Relaxed structures from a DFT study of a regular Hf-O bond near the interface of amorphous HfO2 on amorphous In2O3

They can include metastable forms and reference structures, such as a clean host or a free molecule. Learned potentials proposed many of the starting structures, and made any amorphous part.

A reaction's end (FHHf40In52O158), relaxed in r2SCAN:
252
Lattice="11 0 0 0 11 0 0 0 26.2338" pbc="T T T"
O 7.769 3.735 0.009
O 9.527 7.142 0.241
Hf 7.72 8.121 0.204
Hf 5.736 5.389 0.344
O 5.811 9.43 0.315
O 0.032 4.593 0.418
In 1.87 5.697 0.449
O 4.006 6.346 0.494
In 9.808 0.271 0.631
O 1.016 0.821 0.632
O 7.691 0.94 0.76
O 2.735 3.681 1.01
O 2.747 9.652 1.13
In 4.231 8.226 1.323
In 5.716 0.312 1.441
In 0.766 2.929 1.451
O 3.77 1.255 1.629
O 6.65 7.031 1.601
O 8.652 9.364 1.638
O 9.889 2.018 1.918
In 10.749 8.293 1.859
O 1.563 7.195 2.005
In 7.899 2.855 2.085
O 5.618 4.537 2.137
In 2.104 0.141 2.467
O 6.09 1.976 2.699
In 4.191 3.041 2.735
O 1.009 4.721 2.932
O 8.246 4.667 3.147
O 0.213 10.124 3.065
O 1.363 1.941 3.32
O 4.306 7.462 3.326
In 7.535 9.18 3.336
O 5.655 10.152 3.284
In 6.474 5.934 3.468
In 10.161 5.324 3.642
In 2.384 6.392 3.737
O 10.038 7.444 3.71
In 10.288 1.428 3.942
O 8.251 1.951 4.122
O 3.509 4.499 4.188
O 7.166 7.576 4.493
O 2.698 10.53 4.51
In 6.348 0.913 4.615
O 4.336 1.981 4.684
In 1.582 3.587 4.692
O 10.431 3.408 4.816
In 4.271 9.015 4.806
In 0.812 9.542 5.023
O 7.932 10.393 4.962
O 2.276 7.998 5.216
O 6.402 5.006 5.425
In 8.273 3.596 5.473
O 1.266 5.579 5.559
In 8.96 7.521 5.642
O 10.749 0.438 5.697
O 9.227 5.495 5.687
In 4.806 3.687 5.841
In 3.215 0.831 6.156
O 6.693 2.388 6.24
O 5.12 10.673 6.179
O 1.855 2.529 6.461
O 10.398 8.857 6.469
O 4.635 7.898 6.611
In 9.03 10.526 6.677
In 10.759 4.907 7.003
In 2.627 6.703 6.954
O 4.178 5.178 7.238
In 6.02 6.322 7.152
O 7.594 7.875 7.192
O 9.657 3.071 7.441
In 0.345 1.563 7.541
O 4.226 2.304 7.494
O 1.906 10.86 7.635
In 6.023 1.344 7.901
In 5.743 9.311 7.868
O 1.573 4.989 8.116
O 7.429 10.747 8.071
O 10.101 6.434 8.302
O 10.153 0.073 8.41
In 2.973 3.585 8.542
O 7.297 5.122 8.576
O 1.731 7.673 8.555
In 0.422 9.261 8.587
O 4.728 10.919 9.035
In 8.29 7.132 9.073
O 5.937 7.617 9.104
In 8.729 3.471 9.329
O 1.532 2.128 9.37
In 2.693 0.315 9.632
O 6.648 2.342 9.635
In 0.727 6.049 9.686
O 9.588 8.837 9.684
O 10.473 4.346 10
In 8.637 10.776 9.999
O 4.073 4.182 10.16
In 6.064 4.452 10.164
O 1.377 9.948 10.469
O 9.357 1.766 10.621
O 6.73 9.993 10.82
In 5.608 0.776 10.901
In 0.383 2.843 11.074
O 7.939 7.258 11.173
In 5.752 7.99 11.16
O 7.869 4.235 11.261
O 3.631 1.1 11.377
O 0.498 7.134 11.427
O 3.635 7.454 11.392
O 1.715 4.7 11.485
O 5.763 5.866 11.732
In 9.709 8.241 11.769
In 3.683 5.381 11.932
In 2.013 8.601 11.937
O 9.056 10.26 12.103
In 8.321 2.565 12.394
O 6.751 1.185 12.551
O 0.981 1.577 12.727
In 7.691 5.786 12.757
O 10.259 3.651 12.851
In 0.255 5.457 12.863
In 3.052 2.218 13.075
O 4.49 3.673 13.117
O 5.888 8.738 13.174
O 0.193 8.999 13.277
In 7.272 10.29 13.316
In 10.569 10.988 13.302
O 9.516 6.757 13.363
O 3.06 9.084 13.675
O 9.304 1.58 14.003
O 7.286 3.664 14.094
O 3.995 6.045 14.147
O 1.647 3.906 14.2
O 6.668 6.167 14.548
Hf 0.17 2.647 14.623
O 0.812 6.402 14.629
Hf 4.59 8.026 14.586
O 3.577 1.064 14.708
Hf 5.411 4.42 14.77
O 8.799 9.317 14.846
Hf 10.438 7.917 15.016
O 0.501 0.535 15.125
In 2.237 10.385 15.096
O 6.984 0.468 15.199
Hf 2.432 5.542 15.514
Hf 8.017 2.354 15.554
O 9.753 3.72 15.629
O 1.069 8.735 15.827
O 4.216 9.9 15.819
O 3.621 3.907 15.933
O 6.054 8.378 15.927
Hf 5.011 0.885 16.163
O 5.965 2.755 16.177
O 9.24 6.568 16.201
O 3.221 7.319 16.231
Hf 7.165 6.91 16.469
O 9.197 1.048 16.6
O 0.944 2.438 16.598
Hf 8.191 10.279 16.586
O 5.717 5.433 16.691
H 4.49 9.469 16.651
O 10.181 9.814 17.21
Hf 9.437 4.811 17.286
O 1.702 5.077 17.332
Hf 0.112 0.722 17.433
O 8.061 3.332 17.43
O 1.822 10.465 17.545
O 6.208 10.804 17.504
Hf 2.598 3.152 17.619
Hf 2.081 8.364 17.573
O 3.759 1.243 17.652
O 7.957 8.483 17.687
Hf 6.28 4.103 18.001
O 0.373 7.363 18.084
F 4.053 9.027 18.148
O 7.687 5.683 18.261
O 4.425 3.581 18.521
O 10.606 4.437 18.802
Hf 9.87 8.651 18.881
O 8.355 10.49 18.859
O 1.509 1.621 18.98
O 10.095 1.563 19.073
Hf 6.526 9.642 19.073
O 2.94 6.76 19.201
O 5.92 7.749 19.2
Hf 2.869 0.122 19.363
Hf 1.169 5.832 19.381
O 2.168 3.918 19.611
O 2.192 9.168 19.681
O 8.877 7.334 19.977
O 6.124 4.485 20.118
Hf 0.24 2.926 20.155
O 10.468 9.981 20.242
O 4.764 10.193 20.178
Hf 7.061 6.436 20.304
Hf 4.001 8.036 20.309
Hf 8.909 0.637 20.449
O 3.913 1.601 20.549
Hf 4.147 3.584 20.51
O 7.141 1.789 20.619
O 0.358 7.4 20.578
O 7.146 10.22 21.059
O 0.296 4.904 21.181
O 8.456 5.125 21.255
O 1.866 10.978 21.315
O 9.554 2.519 21.356
O 5.339 6.926 21.426
Hf 0.957 9.143 21.55
Hf 5.609 0.686 21.587
Hf 7.424 3.512 21.814
Hf 9.861 6.563 21.833
O 3.195 4.667 21.931
O 1.085 2.498 22.029
O 2.824 8.084 21.971
O 7.76 7.552 22.092
O 5.337 2.826 22.201
O 9.272 0.167 22.409
O 10.014 8.562 22.59
O 4.188 0.022 22.82
Hf 8.058 9.56 22.88
Hf 2.355 1.071 22.974
Hf 1.297 4.463 23.009
O 6.378 4.904 23.025
O 0.712 6.516 23.127
Hf 10.159 1.841 23.329
Hf 6.29 6.914 23.357
O 6.734 0.394 23.518
O 8.146 2.863 23.546
Hf 4.409 4.39 23.588
O 6.133 8.929 23.644
O 1.191 9.129 23.723
O 2.967 2.843 23.863
O 9.341 6.303 23.916
O 4.438 6.443 23.888
Hf 2.584 7.356 23.907
O 0.714 0.688 23.985
O 10.723 3.709 24.006
O 2.454 5.248 24.512
Hf 10.479 7.933 24.615
Hf 4.985 10.339 24.576
O 8.581 9.032 24.786
O 3.525 8.908 24.924
O 3.085 0.431 24.967
O 9.275 1.202 25.057
Hf 7.358 1.848 25.122
O 6.857 6.593 25.329
O 5.056 3.845 25.45
In 9.421 4.826 25.387
O 5.457 1.116 25.64
O 1.289 7.466 25.565
Hf 1.747 10.048 25.581
In 3.555 2.257 25.912
O 10.834 9.508 26.23

A reaction's end (FHHf40In52O158), relaxed in r2SCAN:
252
Lattice="11 0 0 0 11 0 0 0 26.2338" pbc="T T T"
O 9.547 7.132 0.234
Hf 7.751 8.11 0.19
Hf 5.702 5.414 0.332
O 5.838 9.438 0.292
O 0.05 4.581 0.402
In 1.872 5.699 0.456
O 3.989 6.373 0.5
In 9.841 0.262 0.619
O 1.042 0.815 0.622
O 7.722 0.919 0.75
O 2.756 3.678 1.003
O 2.774 9.64 1.125
In 4.287 8.242 1.345
In 5.74 0.318 1.419
In 0.788 2.923 1.44
O 3.792 1.251 1.615
O 6.62 7.07 1.598
O 8.671 9.347 1.636
O 9.912 2.012 1.901
In 10.752 8.296 1.86
O 1.548 7.193 2.014
In 7.924 2.851 2.064
O 5.622 4.552 2.12
In 2.123 0.135 2.453
O 6.106 1.986 2.675
In 4.201 3.046 2.721
O 1.018 4.722 2.922
O 8.258 4.671 3.123
O 0.22 10.136 3.062
O 1.385 1.939 3.311
O 4.301 7.468 3.34
In 7.536 9.173 3.325
O 5.659 10.149 3.26
In 6.49 5.93 3.457
In 10.171 5.328 3.635
In 2.385 6.4 3.742
O 10.038 7.448 3.714
In 10.305 1.422 3.923
O 8.264 1.945 4.102
O 3.514 4.501 4.181
O 7.168 7.573 4.489
O 2.704 10.532 4.503
In 6.353 0.917 4.591
O 4.348 1.984 4.669
In 1.585 3.591 4.683
O 10.435 3.404 4.794
In 4.269 9.018 4.812
In 0.814 9.551 5.022
O 7.918 10.389 4.958
O 2.272 8.005 5.229
O 6.411 5.005 5.419
In 8.291 3.586 5.464
O 1.269 5.579 5.56
In 8.96 7.519 5.643
O 10.744 0.443 5.69
O 9.235 5.492 5.68
In 4.808 3.696 5.829
In 3.214 0.843 6.141
O 6.702 2.383 6.22
O 5.12 10.677 6.174
O 1.854 2.537 6.452
O 10.392 8.865 6.467
O 4.633 7.9 6.619
In 9.021 10.534 6.667
In 10.759 4.92 7.012
In 2.624 6.71 6.966
In 6.027 6.325 7.147
O 4.182 5.184 7.237
O 7.591 7.878 7.189
O 9.648 3.082 7.428
In 0.341 1.574 7.531
O 4.225 2.316 7.481
O 1.903 10.872 7.616
In 6.022 1.349 7.877
In 5.736 9.316 7.863
O 1.576 5.002 8.125
O 7.425 10.748 8.087
O 10.093 6.45 8.304
O 10.146 0.082 8.396
In 2.982 3.599 8.544
O 7.288 5.145 8.587
O 1.72 7.681 8.568
In 0.391 9.254 8.574
O 4.727 10.933 9.026
In 8.281 7.153 9.088
O 5.953 7.647 9.121
In 8.71 3.482 9.321
O 1.523 2.147 9.36
In 2.679 0.33 9.606
O 6.637 2.377 9.601
In 0.712 6.049 9.699
O 9.572 8.844 9.7
O 10.466 4.344 9.976
In 8.643 10.791 9.99
O 4.061 4.197 10.18
In 6.053 4.482 10.18
O 1.342 9.979 10.438
O 9.341 1.786 10.613
In 5.586 0.838 10.863
O 6.694 10.026 10.897
In 0.376 2.864 11.076
O 7.918 7.282 11.195
In 5.725 7.995 11.182
O 3.608 1.131 11.347
O 7.862 4.265 11.269
O 3.612 7.451 11.316
O 0.46 7.141 11.432
O 1.688 4.726 11.522
O 5.755 5.883 11.76
In 9.68 8.244 11.822
In 1.98 8.59 11.842
In 3.671 5.408 11.961
O 9.062 10.283 12.067
In 8.325 2.599 12.401
O 6.719 1.264 12.51
O 0.973 1.583 12.727
In 7.685 5.81 12.779
O 10.257 3.659 12.857
In 0.23 5.489 12.926
In 3.048 2.249 13.048
O 4.486 3.698 13.122
O 5.879 8.701 13.223
In 7.221 10.346 13.186
O 0.187 9.001 13.313
In 10.55 10.983 13.298
O 9.505 6.762 13.404
O 3.025 9.108 13.548
O 9.29 1.563 13.989
O 7.269 3.605 14.123
O 3.962 6.083 14.135
O 1.622 3.921 14.222
Hf 0.159 2.632 14.613
O 6.727 6.1 14.625
Hf 4.403 8.145 14.634
O 3.566 1.121 14.683
O 0.781 6.422 14.713
O 8.787 9.295 14.741
Hf 5.414 4.375 14.799
H 6.731 8.402 14.79
In 2.269 10.448 15.007
O 6.954 0.402 15.145
O 0.489 0.52 15.123
Hf 10.498 8.024 15.127
Hf 2.432 5.517 15.515
Hf 7.979 2.276 15.56
O 9.735 3.659 15.625
O 6.334 8.479 15.685
O 1.238 8.764 15.783
O 4.15 9.843 15.777
O 3.627 3.895 15.933
Hf 4.974 0.685 16.165
O 5.949 2.677 16.193
O 9.233 6.511 16.259
O 3.308 7.255 16.26
Hf 7.226 6.802 16.538
Hf 8.16 10.181 16.51
O 9.18 0.934 16.579
O 0.928 2.395 16.611
O 5.726 5.383 16.735
O 10.147 9.574 17.002
Hf 9.457 4.721 17.292
O 1.718 5.031 17.335
Hf 0.106 0.688 17.402
O 8.078 3.243 17.442
O 6.272 10.764 17.506
O 3.741 1.17 17.647
Hf 2.614 3.105 17.621
Hf 2.196 8.394 17.561
O 1.743 10.442 17.631
O 7.892 8.418 17.673
Hf 6.286 4.003 17.999
O 0.477 7.376 18.039
F 4.11 9.018 18.19
O 7.714 5.595 18.263
O 4.438 3.49 18.525
O 10.635 4.411 18.805
Hf 9.909 8.604 18.84
O 8.448 10.389 18.819
O 10.111 1.544 19.038
O 1.53 1.62 18.985
Hf 6.567 9.597 19.068
O 3 6.72 19.204
O 5.945 7.701 19.192
Hf 1.218 5.817 19.349
Hf 2.879 0.1 19.375
O 2.202 3.904 19.608
O 2.252 9.131 19.706
O 8.903 7.299 19.932
Hf 0.269 2.905 20.147
O 6.137 4.442 20.11
O 10.534 9.945 20.176
O 4.816 10.178 20.192
Hf 7.083 6.393 20.302
Hf 4.039 8.012 20.304
Hf 8.945 0.592 20.412
Hf 4.165 3.552 20.512
O 0.378 7.371 20.541
O 3.919 1.573 20.571
O 7.175 1.751 20.589
O 7.206 10.192 21.028
O 0.33 4.884 21.172
O 8.486 5.09 21.237
O 9.585 2.48 21.333
O 1.875 10.953 21.318
O 5.378 6.893 21.431
Hf 0.995 9.106 21.534
Hf 5.643 0.654 21.577
Hf 7.455 3.473 21.795
Hf 9.896 6.533 21.809
O 3.227 4.648 21.932
O 1.115 2.477 22.023
O 2.852 8.045 21.972
O 7.797 7.52 22.067
O 5.374 2.794 22.194
O 9.323 0.129 22.37
O 10.046 8.534 22.563
O 4.218 10.997 22.812
Hf 8.094 9.534 22.858
Hf 2.393 1.05 22.964
Hf 1.326 4.444 23
O 6.416 4.872 23.016
O 0.733 6.497 23.118
Hf 10.196 1.809 23.306
Hf 6.338 6.883 23.352
O 6.772 0.357 23.489
O 8.184 2.827 23.523
Hf 4.444 4.368 23.582
O 6.166 8.899 23.626
O 1.216 9.103 23.715
O 3 2.823 23.856
O 9.36 6.281 23.9
O 4.487 6.416 23.906
Hf 2.62 7.332 23.907
O 0.752 0.666 23.98
O 10.751 3.679 23.991
O 2.481 5.232 24.504
Hf 10.508 7.909 24.598
Hf 5.019 10.315 24.563
O 8.61 9.008 24.767
O 3.553 8.892 24.909
O 3.119 0.411 24.961
O 9.306 1.154 25.028
Hf 7.399 1.822 25.107
O 6.888 6.569 25.336
In 9.444 4.794 25.359
O 5.067 3.848 25.457
O 5.49 1.11 25.611
O 1.311 7.449 25.556
Hf 1.776 10.028 25.567
In 3.575 2.244 25.902
O 7.82 3.682 26.214
O 10.861 9.495 26.223

A reaction's end (FHHf40In52O158), relaxed in r2SCAN:
252
Lattice="11 0 0 0 11 0 0 0 26.2338" pbc="T T T"
O 10.884 9.509 0.013
Hf 7.71 8.165 0.222
Hf 5.524 5.52 0.301
O 9.517 7.189 0.292
O 5.83 9.498 0.252
O 10.958 4.585 0.412
O 3.842 6.489 0.542
In 9.826 0.24 0.634
O 1.068 0.852 0.553
In 1.766 5.716 0.627
O 7.723 0.877 0.742
O 2.704 3.698 0.983
O 2.791 9.7 1.115
In 5.718 0.368 1.386
In 0.75 2.917 1.395
In 4.321 8.322 1.429
O 3.772 1.296 1.587
O 6.464 7.239 1.649
O 8.654 9.373 1.676
O 9.897 1.994 1.879
In 10.702 8.358 1.91
In 7.924 2.883 2.03
O 5.556 4.643 2.078
O 1.489 7.293 2.102
In 2.119 0.171 2.449
O 6.09 2.049 2.627
In 4.179 3.096 2.683
O 1.008 4.787 2.868
O 8.234 4.736 3.033
O 0.188 10.216 3.073
O 5.613 10.185 3.217
O 1.361 1.974 3.274
In 7.473 9.19 3.341
In 6.474 5.96 3.436
O 4.245 7.518 3.405
In 10.141 5.361 3.593
O 9.993 7.478 3.737
In 2.352 6.468 3.791
In 10.281 1.433 3.903
O 8.241 1.995 4.07
O 3.487 4.533 4.163
O 7.134 7.587 4.509
O 2.674 10.572 4.488
In 6.327 0.963 4.553
O 4.333 2.014 4.63
In 1.562 3.625 4.64
O 10.417 3.44 4.728
In 4.228 9.063 4.857
O 7.879 10.44 4.946
In 0.789 9.611 5.049
O 2.233 8.066 5.288
O 6.396 5.019 5.391
In 8.28 3.598 5.468
O 1.249 5.607 5.538
O 10.695 0.478 5.687
O 9.212 5.504 5.653
In 8.939 7.533 5.652
In 4.78 3.727 5.802
In 3.192 0.883 6.118
O 6.678 2.402 6.194
O 5.091 10.702 6.153
O 1.816 2.554 6.407
O 10.355 8.898 6.471
O 4.612 7.928 6.646
In 8.981 10.557 6.669
In 10.739 4.941 6.985
In 2.615 6.729 6.977
In 6.015 6.35 7.116
O 4.173 5.211 7.223
O 7.566 7.907 7.191
O 4.201 2.348 7.448
O 9.616 3.104 7.386
In 0.321 1.589 7.514
O 1.875 10.879 7.57
In 5.999 1.376 7.849
In 5.72 9.341 7.878
O 1.562 5.001 8.086
O 7.398 10.775 8.084
O 10.043 6.441 8.301
O 10.123 0.106 8.397
In 2.965 3.607 8.546
O 1.665 7.675 8.547
O 7.267 5.177 8.562
In 0.366 9.271 8.569
O 4.708 10.97 8.991
In 8.239 7.175 9.098
O 5.944 7.676 9.14
O 1.513 2.138 9.328
In 8.693 3.507 9.297
In 2.662 0.315 9.575
O 6.623 2.422 9.561
In 0.692 6.035 9.665
O 9.533 8.875 9.685
O 10.478 4.302 9.94
In 8.61 10.82 10.006
O 4.067 4.19 10.165
In 6.048 4.529 10.166
O 1.379 9.931 10.404
O 9.301 1.805 10.593
In 5.559 0.915 10.831
O 6.641 10.089 10.879
In 0.355 2.805 11.061
O 7.857 4.322 11.249
O 7.879 7.322 11.213
O 3.564 7.41 11.225
In 5.664 8.025 11.193
O 3.578 1.143 11.308
O 0.412 7.116 11.386
O 1.688 4.704 11.464
O 5.721 5.902 11.77
In 9.669 8.282 11.776
In 3.644 5.401 11.942
In 1.983 8.556 11.864
O 8.981 10.292 12.109
In 8.313 2.648 12.376
O 6.68 1.356 12.488
O 0.956 1.583 12.734
O 10.241 3.669 12.818
In 0.211 5.473 12.822
In 7.621 5.856 12.81
In 3.014 2.245 13.018
O 4.439 3.707 13.114
O 5.76 8.792 13.198
O 0.252 9.008 13.176
In 7.097 10.397 13.156
O 9.475 6.792 13.388
In 10.386 10.887 13.524
O 3.08 8.87 13.634
O 9.272 1.637 13.983
O 7.272 3.787 14.125
O 1.621 3.916 14.176
O 3.974 6.072 14.207
O 3.661 1.007 14.546
Hf 0.158 2.641 14.585
O 6.544 6.339 14.603
O 0.844 6.432 14.555
Hf 5.363 4.414 14.79
Hf 4.605 8.063 14.767
O 9.172 9.513 14.791
In 2.292 10.384 14.809
Hf 10.489 7.916 14.994
O 6.997 0.444 15.084
O 0.578 0.565 15.133
F 6.922 8.77 15.435
Hf 7.975 2.338 15.535
Hf 2.381 5.483 15.487
O 9.744 3.742 15.592
O 1.082 8.866 15.743
O 3.607 3.889 15.932
O 4.015 9.787 15.936
Hf 4.968 0.676 16.129
O 5.952 2.649 16.175
O 9.305 6.608 16.244
O 3.105 7.218 16.28
Hf 7.168 6.911 16.515
Hf 8.235 10.237 16.518
O 9.186 1.041 16.554
O 0.92 2.485 16.581
O 5.794 5.298 16.686
O 5.38 7.815 16.868
O 10.192 9.822 17.237
Hf 9.463 4.792 17.257
O 1.684 5.077 17.35
H 4.721 7.227 17.254
Hf 0.118 0.76 17.422
O 8.1 3.301 17.428
Hf 2.152 8.529 17.426
O 6.287 10.718 17.373
O 3.726 1.224 17.582
Hf 2.584 3.135 17.63
O 7.953 8.462 17.738
O 1.702 10.492 17.776
Hf 6.3 3.982 18.007
O 7.69 5.682 18.226
O 0.581 7.514 18.168
O 4.43 3.486 18.543
O 10.605 4.466 18.809
O 1.527 1.68 18.946
Hf 9.909 8.683 18.882
O 8.385 10.504 18.862
O 10.111 1.552 19.071
Hf 6.542 9.722 19.074
O 3.198 9.039 19.197
Hf 2.969 0.171 19.338
Hf 1.206 5.83 19.387
O 3.152 6.308 19.537
O 5.904 7.885 19.51
O 2.144 3.913 19.62
O 4.99 10.806 19.848
O 9.062 7.203 19.948
Hf 0.256 2.932 20.131
O 6.18 4.481 20.077
Hf 7.166 6.411 20.25
O 10.481 9.933 20.309
Hf 8.928 0.639 20.457
Hf 4.114 3.686 20.514
Hf 4.041 7.668 20.543
O 7.206 1.833 20.605
O 0.531 7.444 20.672
O 3.678 1.728 20.784
O 7.146 10.25 21.075
O 0.31 4.927 21.183
O 1.96 10.742 21.184
O 8.452 5.143 21.335
O 9.594 2.509 21.356
Hf 5.634 0.791 21.532
O 5.467 6.6 21.552
Hf 0.869 9.112 21.761
Hf 7.464 3.504 21.858
Hf 9.917 6.545 21.859
O 1.105 2.471 21.983
O 3.207 4.732 21.969
O 7.798 7.597 22.02
O 2.808 8.056 22.076
O 5.383 2.874 22.152
O 9.301 0.138 22.401
O 10.019 8.534 22.658
O 4.269 10.92 22.71
Hf 2.488 1.066 22.795
Hf 8.032 9.563 22.883
Hf 1.334 4.448 23.02
O 6.486 4.776 23.243
O 0.654 6.455 23.222
Hf 10.245 1.781 23.29
Hf 6.502 6.799 23.405
O 6.783 0.327 23.527
O 8.231 2.776 23.529
Hf 4.45 4.4 23.61
O 6.154 8.83 23.65
O 0.826 0.573 23.785
O 3.004 2.822 23.801
O 1.168 9.022 23.841
O 9.212 6.288 23.917
O 10.774 3.649 24.006
O 4.587 6.426 24.039
Hf 2.632 7.3 24.044
O 2.512 5.221 24.499
Hf 5.031 10.311 24.537
Hf 10.47 7.877 24.705
O 3.145 0.438 24.848
O 8.575 9.025 24.807
O 3.529 8.92 24.928
O 9.378 1.123 25.029
Hf 7.441 1.761 25.105
In 9.393 4.723 25.305
O 6.905 6.562 25.445
O 4.968 3.891 25.512
O 5.482 1.144 25.58
O 1.268 7.354 25.623
Hf 1.792 10.104 25.558
In 3.537 2.254 25.868
O 7.843 3.584 26.18

A reaction's end (FHHf40In52O158), relaxed in HSE06:
252
Lattice="11 0 0 0 11 0 0 0 26.2338" pbc="T T T"
O 10.829 9.514 0.01
Hf 7.723 8.109 0.228
O 9.52 7.161 0.27
O 5.767 9.445 0.337
O 0.031 4.559 0.405
Hf 5.661 5.45 0.359
In 1.836 5.686 0.457
O 3.945 6.391 0.513
In 9.811 0.27 0.644
O 1.002 0.843 0.636
O 7.703 0.911 0.767
O 2.728 3.677 1.009
O 2.7 9.681 1.122
In 4.177 8.272 1.323
In 5.717 0.331 1.447
In 0.765 2.921 1.458
O 3.773 1.273 1.646
O 6.617 7.029 1.602
O 8.627 9.347 1.674
O 9.89 1.993 1.948
In 10.739 8.293 1.875
O 1.52 7.169 2.008
In 7.92 2.849 2.075
O 5.608 4.566 2.142
In 2.087 0.155 2.468
O 6.11 1.996 2.688
In 4.208 3.061 2.733
O 1 4.706 2.934
O 8.303 4.686 3.045
O 0.23 10.099 3.064
O 1.345 1.943 3.327
O 4.217 7.572 3.314
O 5.653 10.207 3.303
In 6.59 5.899 3.444
In 7.499 9.222 3.36
In 10.174 5.316 3.644
In 2.374 6.423 3.737
O 10.069 7.42 3.726
In 10.281 1.479 3.977
O 8.251 2.021 4.152
O 3.502 4.516 4.175
O 7.204 7.571 4.455
O 2.674 10.562 4.529
In 6.346 0.956 4.619
O 4.351 2.022 4.685
In 1.6 3.598 4.682
In 4.23 9.057 4.817
O 10.452 3.431 4.86
In 0.797 9.556 5.019
O 7.916 10.444 4.963
O 2.251 8.018 5.237
O 6.422 5.012 5.416
In 8.287 3.591 5.556
O 1.288 5.584 5.556
In 8.975 7.513 5.625
O 10.724 0.448 5.698
O 9.224 5.489 5.675
In 4.808 3.726 5.832
In 3.215 0.865 6.155
O 5.093 10.708 6.185
O 6.687 2.401 6.262
O 1.839 2.525 6.444
O 10.376 8.875 6.45
O 4.643 7.942 6.602
In 9.017 10.527 6.676
In 2.622 6.722 6.946
In 10.776 4.91 6.972
In 6.017 6.356 7.138
O 4.181 5.228 7.206
O 7.606 7.852 7.168
In 0.348 1.562 7.54
O 4.22 2.352 7.484
O 9.662 3.097 7.466
O 1.905 10.893 7.653
In 6.006 1.368 7.911
In 5.722 9.348 7.87
O 1.569 4.989 8.115
O 7.416 10.761 8.056
O 10.082 6.392 8.294
O 10.146 0.082 8.401
O 1.692 7.675 8.524
In 2.97 3.603 8.55
O 7.292 5.133 8.585
In 0.437 9.297 8.591
In 8.294 7.142 9.047
O 4.718 10.952 9.03
O 5.942 7.658 9.085
O 1.533 2.146 9.373
In 8.75 3.499 9.354
In 2.698 0.345 9.644
O 6.629 2.346 9.644
In 0.704 6.058 9.662
O 9.603 8.847 9.669
In 8.631 10.776 9.995
O 4.083 4.232 10.13
O 10.478 4.362 10.052
In 6.072 4.448 10.157
O 1.419 9.944 10.456
O 9.348 1.771 10.615
O 6.727 9.999 10.774
In 5.617 0.775 10.905
In 0.397 2.849 11.088
O 7.957 7.265 11.14
In 5.763 7.996 11.143
O 7.863 4.221 11.275
O 3.65 1.124 11.376
O 0.511 7.136 11.402
O 3.652 7.461 11.424
O 1.734 4.699 11.498
O 5.777 5.876 11.704
In 9.723 8.242 11.743
In 3.699 5.383 11.922
In 2.018 8.598 11.928
O 9.056 10.245 12.103
In 8.325 2.551 12.401
O 6.78 1.147 12.537
O 0.989 1.569 12.716
In 7.701 5.804 12.714
In 0.263 5.449 12.836
O 10.274 3.646 12.858
In 3.063 2.209 13.093
O 4.482 3.678 13.105
O 5.894 8.741 13.155
O 9.53 6.751 13.321
O 0.191 8.999 13.251
In 7.285 10.275 13.334
In 10.574 10.983 13.296
O 3.043 9.112 13.664
O 9.317 1.566 13.997
O 7.27 3.587 14.091
O 4.021 6.042 14.148
O 1.663 3.879 14.206
O 6.738 6.096 14.529
Hf 0.175 2.636 14.62
O 0.829 6.386 14.592
Hf 4.561 8.035 14.56
O 3.587 1.051 14.714
Hf 5.434 4.398 14.76
O 8.809 9.291 14.863
Hf 10.447 7.889 14.982
O 0.511 0.524 15.111
In 2.236 10.38 15.111
O 7 0.445 15.206
Hf 2.445 5.524 15.499
Hf 8.024 2.333 15.558
O 9.751 3.697 15.632
O 1.049 8.728 15.823
O 4.215 9.886 15.821
O 3.638 3.903 15.931
O 6.031 8.322 15.888
Hf 5.02 0.864 16.173
O 5.972 2.732 16.19
O 9.259 6.549 16.187
O 3.199 7.32 16.204
Hf 7.178 6.892 16.439
O 9.212 1.034 16.602
O 0.955 2.424 16.594
H 4.475 9.444 16.649
Hf 8.213 10.265 16.601
O 5.738 5.415 16.663
Hf 9.438 4.795 17.281
O 1.716 5.068 17.32
O 10.189 9.818 17.254
Hf 0.118 0.715 17.438
O 8.061 3.323 17.428
O 1.829 10.453 17.543
O 6.22 10.776 17.499
Hf 2.606 3.145 17.612
Hf 2.074 8.354 17.569
O 3.768 1.231 17.657
O 7.949 8.467 17.676
Hf 6.282 4.095 17.991
O 0.373 7.35 18.088
F 4.05 8.996 18.137
O 7.688 5.673 18.244
O 4.43 3.572 18.525
O 10.615 4.422 18.79
Hf 9.873 8.632 18.902
O 8.353 10.465 18.873
O 1.516 1.613 18.975
O 10.107 1.54 19.081
Hf 6.527 9.623 19.076
O 2.929 6.757 19.203
O 5.912 7.74 19.224
Hf 2.87 0.115 19.369
Hf 1.165 5.82 19.374
O 2.172 3.91 19.602
O 2.194 9.161 19.682
O 8.851 7.333 19.99
O 6.127 4.473 20.113
Hf 0.246 2.914 20.152
O 4.764 10.181 20.172
Hf 7.052 6.424 20.318
Hf 3.99 8.027 20.316
O 10.463 9.965 20.261
Hf 8.915 0.617 20.457
Hf 4.151 3.571 20.51
O 3.915 1.588 20.559
O 7.149 1.775 20.64
O 0.33 7.396 20.569
O 7.142 10.208 21.066
O 0.297 4.891 21.168
O 8.448 5.116 21.267
O 1.868 10.961 21.324
O 9.575 2.487 21.358
O 5.331 6.915 21.438
Hf 5.616 0.673 21.593
Hf 0.952 9.127 21.558
Hf 7.413 3.503 21.828
Hf 9.853 6.557 21.845
O 3.199 4.65 21.93
O 1.1 2.49 22.024
O 2.809 8.075 21.975
O 7.753 7.531 22.117
O 5.339 2.819 22.197
O 9.268 0.145 22.415
O 10.001 8.54 22.606
O 4.192 0.02 22.827
Hf 8.045 9.546 22.893
Hf 2.376 1.075 22.966
Hf 1.299 4.457 22.995
O 6.366 4.897 23.032
O 0.713 6.503 23.103
Hf 10.167 1.813 23.325
Hf 6.271 6.91 23.369
O 6.728 0.37 23.523
O 8.155 2.83 23.54
Hf 4.399 4.388 23.598
O 6.119 8.922 23.654
O 1.167 9.107 23.738
O 2.978 2.839 23.87
O 9.359 6.274 23.945
O 4.425 6.438 23.912
Hf 2.561 7.351 23.92
O 0.739 0.67 23.979
O 10.731 3.681 23.99
O 2.444 5.239 24.5
Hf 10.463 7.921 24.636
Hf 4.978 10.337 24.59
O 8.563 9.01 24.797
O 3.491 8.926 24.924
O 3.096 0.451 24.974
O 9.294 1.171 25.056
Hf 7.383 1.823 25.131
O 6.832 6.595 25.344
In 9.436 4.764 25.364
O 5.041 3.875 25.47
O 5.468 1.123 25.648
O 1.259 7.422 25.561
Hf 1.725 10.087 25.562
In 3.57 2.267 25.921
O 7.83 3.659 26.224
